Relaxed structures from a DFT study of a single Mo adatom on one layer of pseudomorphic Ag on W(110)

They can include metastable forms and reference structures, such as a clean host or a free molecule. Learned potentials proposed many of the starting structures, and made any amorphous part.

A clean slab (Ag16W48), relaxed in r2SCAN+rVV10 with the first 32 atoms held:
64
Lattice="10.9521 0 0 -3.6507 10.3257 0 0 0 22.2" pbc="T T F"
W 0 0 2
W 2.738 0 2
W 5.476 0 2
W 8.214 0 2
W -0.913 2.581 2
W 1.825 2.581 2
W 4.563 2.581 2
W 7.301 2.581 2
W -1.825 5.163 2
W 0.913 5.163 2
W 3.651 5.163 2
W 6.389 5.163 2
W -2.738 7.744 2
W 0 7.744 2
W 2.738 7.744 2
W 5.476 7.744 2
W 0.913 1.291 4.236
W 3.651 1.291 4.236
W 6.389 1.291 4.236
W 9.127 1.291 4.236
W 0 3.872 4.236
W 2.738 3.872 4.236
W 5.476 3.872 4.236
W 8.214 3.872 4.236
W -0.913 6.454 4.236
W 1.825 6.454 4.236
W 4.563 6.454 4.236
W 7.301 6.454 4.236
W -1.825 9.035 4.236
W 0.913 9.035 4.236
W 3.651 9.035 4.236
W 6.389 9.035 4.236
W 0 0 6.427
W 2.738 0 6.427
W 5.476 0 6.427
W 8.214 0 6.427
W -0.913 2.581 6.427
W 1.825 2.581 6.427
W 4.563 2.581 6.427
W 7.301 2.581 6.427
W -1.825 5.163 6.427
W 0.913 5.163 6.427
W 3.651 5.163 6.427
W 6.389 5.163 6.427
W -2.738 7.744 6.427
W 0 7.744 6.427
W 2.738 7.744 6.427
W 5.476 7.744 6.427
Ag 0.913 1.291 8.794
Ag 3.651 1.291 8.794
Ag 6.389 1.291 8.794
Ag 9.127 1.291 8.794
Ag 0 3.872 8.794
Ag 2.738 3.872 8.794
Ag 5.476 3.872 8.794
Ag 8.214 3.872 8.794
Ag -0.913 6.454 8.794
Ag 1.825 6.454 8.794
Ag 4.563 6.454 8.794
Ag 7.301 6.454 8.794
Ag -1.825 9.035 8.794
Ag 0.913 9.035 8.794
Ag 3.651 9.035 8.794
Ag 6.389 9.035 8.794

A clean slab (Ag16W48), relaxed in PBEsol with the first 32 atoms held:
64
Lattice="10.9275 0 0 -3.6425 10.3025 0 0 0 22.1501" pbc="T T F"
W 0 0 1.995
W 2.732 0 1.995
W 5.464 0 1.995
W 8.196 0 1.995
W -0.911 2.576 1.995
W 1.821 2.576 1.995
W 4.553 2.576 1.995
W 7.285 2.576 1.995
W -1.821 5.151 1.995
W 0.911 5.151 1.995
W 3.642 5.151 1.995
W 6.374 5.151 1.995
W -2.732 7.727 1.995
W 0 7.727 1.995
W 2.732 7.727 1.995
W 5.464 7.727 1.995
W 0.911 1.288 4.226
W 3.643 1.288 4.226
W 6.374 1.288 4.226
W 9.106 1.288 4.226
W 0 3.863 4.226
W 2.732 3.863 4.226
W 5.464 3.863 4.226
W 8.196 3.863 4.226
W -0.911 6.439 4.226
W 1.821 6.439 4.226
W 4.553 6.439 4.226
W 7.285 6.439 4.226
W -1.821 9.015 4.226
W 0.911 9.015 4.226
W 3.643 9.015 4.226
W 6.374 9.015 4.226
W 0 0 6.411
W 2.732 0 6.411
W 5.464 0 6.411
W 8.196 0 6.411
W -0.911 2.576 6.411
W 1.821 2.576 6.411
W 4.553 2.576 6.411
W 7.285 2.576 6.411
W -1.821 5.151 6.411
W 0.911 5.151 6.411
W 3.642 5.151 6.411
W 6.374 5.151 6.411
W -2.732 7.727 6.411
W 0 7.727 6.411
W 2.732 7.727 6.411
W 5.464 7.727 6.411
Ag 0.911 1.288 8.753
Ag 3.643 1.288 8.753
Ag 6.374 1.288 8.753
Ag 9.106 1.288 8.753
Ag 0 3.863 8.753
Ag 2.732 3.863 8.753
Ag 5.464 3.863 8.753
Ag 8.196 3.863 8.753
Ag -0.911 6.439 8.753
Ag 1.821 6.439 8.753
Ag 4.553 6.439 8.753
Ag 7.285 6.439 8.753
Ag -1.821 9.015 8.753
Ag 0.911 9.015 8.753
Ag 3.643 9.015 8.753
Ag 6.374 9.015 8.753

A clean slab (Ag16W48), relaxed in PBEsol with the first 32 atoms held:
64
Lattice="10.9275 0 0 -3.6425 10.3025 0 0 0 22.1501" pbc="T T F"
W 0 0 1.995
W 2.732 0 1.995
W 5.464 0 1.995
W 8.196 0 1.995
W -0.911 2.576 1.995
W 1.821 2.576 1.995
W 4.553 2.576 1.995
W 7.285 2.576 1.995
W -1.821 5.151 1.995
W 0.911 5.151 1.995
W 3.643 5.151 1.995
W 6.374 5.151 1.995
W -2.732 7.727 1.995
W 0 7.727 1.995
W 2.732 7.727 1.995
W 5.464 7.727 1.995
W 0.911 1.288 4.226
W 3.643 1.288 4.226
W 6.374 1.288 4.226
W 9.106 1.288 4.226
W 0 3.863 4.226
W 2.732 3.863 4.226
W 5.464 3.863 4.226
W 8.196 3.863 4.226
W -0.911 6.439 4.226
W 1.821 6.439 4.226
W 4.553 6.439 4.226
W 7.285 6.439 4.226
W -1.821 9.015 4.226
W 0.911 9.015 4.226
W 3.643 9.015 4.226
W 6.374 9.015 4.226
W 2.724 0.006 6.411
W 5.456 0.006 6.411
W 8.188 0.006 6.411
W 10.919 0.006 6.411
W 1.813 2.581 6.411
W 4.545 2.581 6.411
W 7.277 2.581 6.411
W 10.009 2.581 6.411
W 0.902 5.157 6.411
W 3.634 5.157 6.411
W 6.366 5.157 6.411
W 9.098 5.157 6.411
W -0.008 7.733 6.411
W 2.724 7.733 6.411
W 5.456 7.733 6.411
W 8.187 7.733 6.411
Ag 1.162 1.11 8.751
Ag 3.894 1.11 8.751
Ag 6.626 1.11 8.751
Ag 9.358 1.11 8.751
Ag 0.252 3.685 8.751
Ag 2.984 3.685 8.751
Ag 5.715 3.685 8.751
Ag 8.447 3.685 8.751
Ag -0.659 6.261 8.751
Ag 2.073 6.261 8.751
Ag 4.805 6.261 8.751
Ag 7.537 6.261 8.751
Ag -1.57 8.837 8.751
Ag 1.162 8.837 8.751
Ag 3.894 8.837 8.751
Ag 6.626 8.837 8.751

A clean slab (Ag16W48), relaxed in RPBE with the first 32 atoms held:
64
Lattice="11.0765 0 0 -3.6922 10.443 0 0 0 22.4522" pbc="T T F"
W 0 0 2.023
W 2.769 0 2.023
W 5.538 0 2.023
W 8.307 0 2.023
W -0.923 2.611 2.023
W 1.846 2.611 2.023
W 4.615 2.611 2.023
W 7.384 2.611 2.023
W -1.846 5.222 2.023
W 0.923 5.222 2.023
W 3.692 5.222 2.023
W 6.461 5.222 2.023
W -2.769 7.832 2.023
W 0 7.832 2.023
W 2.769 7.832 2.023
W 5.538 7.832 2.023
W 0.923 1.305 4.284
W 3.692 1.305 4.284
W 6.461 1.305 4.284
W 9.23 1.305 4.284
W 0 3.916 4.284
W 2.769 3.916 4.284
W 5.538 3.916 4.284
W 8.307 3.916 4.284
W -0.923 6.527 4.284
W 1.846 6.527 4.284
W 4.615 6.527 4.284
W 7.384 6.527 4.284
W -1.846 9.138 4.284
W 0.923 9.138 4.284
W 3.692 9.138 4.284
W 6.461 9.138 4.284
W 0 0 6.495
W 2.769 0 6.495
W 5.538 0 6.495
W 8.307 0 6.495
W -0.923 2.611 6.495
W 1.846 2.611 6.495
W 4.615 2.611 6.495
W 7.384 2.611 6.495
W -1.846 5.222 6.495
W 0.923 5.222 6.495
W 3.692 5.222 6.495
W 6.461 5.222 6.495
W -2.769 7.832 6.495
W 0 7.832 6.495
W 2.769 7.832 6.495
W 5.538 7.832 6.495
Ag 0.923 1.305 8.93
Ag 3.692 1.305 8.93
Ag 6.461 1.305 8.93
Ag 9.23 1.305 8.93
Ag 0 3.916 8.93
Ag 2.769 3.916 8.93
Ag 5.538 3.916 8.93
Ag 8.307 3.916 8.93
Ag -0.923 6.527 8.93
Ag 1.846 6.527 8.93
Ag 4.615 6.527 8.93
Ag 7.384 6.527 8.93
Ag -1.846 9.138 8.93
Ag 0.923 9.138 8.93
Ag 3.692 9.138 8.93
Ag 6.461 9.138 8.93

A clean slab (Ag16W48), relaxed in RPBE with the first 32 atoms held:
64
Lattice="11.0765 0 0 -3.6922 10.443 0 0 0 22.4522" pbc="T T F"
W 0 0 2.023
W 2.769 0 2.023
W 5.538 0 2.023
W 8.307 0 2.023
W -0.923 2.611 2.023
W 1.846 2.611 2.023
W 4.615 2.611 2.023
W 7.384 2.611 2.023
W -1.846 5.222 2.023
W 0.923 5.222 2.023
W 3.692 5.222 2.023
W 6.461 5.222 2.023
W -2.769 7.832 2.023
W 0 7.832 2.023
W 2.769 7.832 2.023
W 5.538 7.832 2.023
W 0.923 1.305 4.284
W 3.692 1.305 4.284
W 6.461 1.305 4.284
W 9.23 1.305 4.284
W 0 3.916 4.284
W 2.769 3.916 4.284
W 5.538 3.916 4.284
W 8.307 3.916 4.284
W -0.923 6.527 4.284
W 1.846 6.527 4.284
W 4.615 6.527 4.284
W 7.384 6.527 4.284
W -1.846 9.138 4.284
W 0.923 9.138 4.284
W 3.692 9.138 4.284
W 6.461 9.138 4.284
W 2.763 0.004 6.495
W 5.532 0.004 6.495
W 8.302 0.004 6.495
W 11.071 0.004 6.495
W 1.84 2.615 6.495
W 4.609 2.615 6.495
W 7.379 2.615 6.495
W 10.148 2.615 6.495
W 0.917 5.226 6.495
W 3.686 5.226 6.495
W 6.455 5.226 6.495
W 9.225 5.226 6.495
W -0.006 7.836 6.495
W 2.763 7.836 6.495
W 5.532 7.836 6.495
W 8.302 7.836 6.495
Ag 1.162 1.137 8.929
Ag 3.931 1.137 8.929
Ag 6.7 1.137 8.929
Ag 9.469 1.137 8.929
Ag 0.239 3.747 8.929
Ag 3.008 3.747 8.929
Ag 5.777 3.747 8.929
Ag 8.546 3.747 8.929
Ag -0.684 6.358 8.929
Ag 2.085 6.358 8.929
Ag 4.854 6.358 8.929
Ag 7.623 6.358 8.929
Ag -1.607 8.969 8.929
Ag 1.162 8.969 8.929
Ag 3.931 8.969 8.929
Ag 6.7 8.969 8.929
